Relaxed surfaces of AlInF4 (Pnma)

Miller indices refer to the conventional cell with roughly a = 5.1 Å, b = 12.8 Å, c = 5.0 Å. A slab's termination, or an adsorbate's site, needn't be the most stable one. Unless it was free, the lattice is the bulk crystal's, which may come from another functional.

A (010) slab (4 Al, 16 F and 4 In atoms), relaxed in r2SCAN:
24
Lattice="4.9655 0 0 0 5.1416 0 0 0 27.1276" pbc="T T F"
In 4.895 2.117 7.546
F 4.511 0.098 8.655
F 2.966 2.571 8.672
F 1.351 1.161 10.005
F 1.087 3.696 9.97
Al 2.474 2.561 10.371
Al 4.961 5.122 10.361
F 3.588 3.966 10.725
F 3.843 1.391 10.763
F 1.985 2.509 12.079
F 0.496 5.044 12.065
In 2.592 0.61 13.558
In 4.856 3.181 13.569
F 0.498 5.08 15.049
F 1.986 2.474 15.063
F 3.861 1.396 16.402
F 3.605 3.962 16.365
Al 2.487 2.551 16.767
Al 0.009 5.132 16.757
F 1.132 3.732 17.122
F 1.396 1.125 17.158
F 4.482 0.001 18.455
F 2.938 2.669 18.472
In 2.553 4.688 19.582

A (010) slab (4 Al, 16 F and 4 In atoms), relaxed in r2SCAN with the first 10 atoms held:
24
Lattice="4.9655 0 0 0 5.1416 0 0 0 25.6366" pbc="T T F"
Al 0 0 10.367
Al 2.483 2.571 10.367
F 3.83 1.388 10.748
F 3.619 3.959 10.748
F 1.984 2.514 12.073
F 0.499 5.085 12.073
In 2.59 0.626 13.564
In 4.858 3.197 13.564
F 1.984 2.514 15.055
F 0.499 5.085 15.055
In 0.188 0.187 6.599
In 2.295 2.758 6.599
F 4.465 0.04 8.655
F 2.984 2.611 8.655
F 1.344 1.186 9.967
F 1.139 3.756 9.967
F 3.547 0.99 16.122
F 3.901 3.561 16.122
Al 2.496 2.416 16.828
Al 4.952 4.987 16.828
F 1.11 1.25 17.097
F 1.373 3.821 17.097
F 3.281 2.343 18.321
F 4.167 4.914 18.321

A (010) slab (4 Al, 16 F and 4 In atoms), relaxed in r2SCAN with the first 10 atoms held:
24
Lattice="4.9655 0 0 0 5.1416 0 0 0 25.6366" pbc="T T F"
Al 0 0 10.367
Al 2.483 2.571 10.367
F 3.83 1.388 10.748
F 3.619 3.959 10.748
F 1.984 2.514 12.073
F 0.499 5.085 12.073
In 2.59 0.626 13.564
In 4.858 3.197 13.564
F 1.984 2.514 15.055
F 0.499 5.085 15.055
In 4.912 1.333 6.869
In 2.536 3.904 6.869
F 4.427 0.046 8.654
F 3.021 2.617 8.654
F 1.33 1.201 9.923
F 1.153 3.772 9.923
F 3.548 0.992 16.13
F 3.9 3.563 16.13
Al 2.495 2.42 16.83
Al 4.953 4.99 16.83
F 1.107 1.257 17.093
F 1.376 3.827 17.093
F 3.259 2.345 18.333
F 4.189 4.916 18.333
